Relaxed crystal structures

LiMn2SbN (P4/mmm), relaxed in r2SCAN:
{"group": "P4/mmm", "cell": {"a": 4.11, "c": 4.156}, "sites": [["N", "1a", 0, 0, 0], ["Li", "1b", 0, 0, 0.5], ["Mn", "2f", 0, 0.5, 0], ["Sb", "1d", 0.5, 0.5, 0.5]]}

MgMn2CSb (P4/mmm), relaxed in r2SCAN:
{"group": "P4/mmm", "cell": {"a": 4.155, "c": 4.476}, "sites": [["C", "1a", 0, 0, 0], ["Mg", "1b", 0, 0, 0.5], ["Mn", "2f", 0, 0.5, 0], ["Sb", "1d", 0.5, 0.5, 0.5]]}

Mn2CuSbN (P4/mmm), relaxed in r2SCAN:
{"group": "P4/mmm", "cell": {"a": 4.17, "c": 4.058}, "sites": [["N", "1a", 0, 0, 0], ["Cu", "1b", 0, 0, 0.5], ["Mn", "2f", 0, 0.5, 0], ["Sb", "1d", 0.5, 0.5, 0.5]]}

Li2Mn4GeSbN2 (P4/mmm), relaxed in r2SCAN:
{"group": "P4/mmm", "cell": {"a": 4.005, "c": 8.15}, "sites": [["N", "2g", 0, 0, 0.2415], ["Li", "1a", 0, 0, 0], ["Li", "1b", 0, 0, 0.5], ["Mn", "4i", 0, 0.5, 0.2317], ["Ge", "1c", 0.5, 0.5, 0], ["Sb", "1d", 0.5, 0.5, 0.5]]}

MgMn2SbN (P4/mmm), relaxed in r2SCAN:
{"group": "P4/mmm", "cell": {"a": 4.197, "c": 4.402}, "sites": [["N", "1a", 0, 0, 0], ["Mg", "1b", 0, 0, 0.5], ["Mn", "2f", 0, 0.5, 0], ["Sb", "1d", 0.5, 0.5, 0.5]]}

Mn2ZnSb2 (Amm2), relaxed in r2SCAN:
{"group": "Amm2", "cell": {"a": 5.859, "b": 4.116, "c": 8.673}, "sites": [["Mn", "4c", 0.2611, 0, 0], ["Zn", "2a", 0, 0, 0.3513], ["Sb", "2a", 0, 0, 0.6584], ["Sb", "2b", 0.5, 0, 0.3235]]}
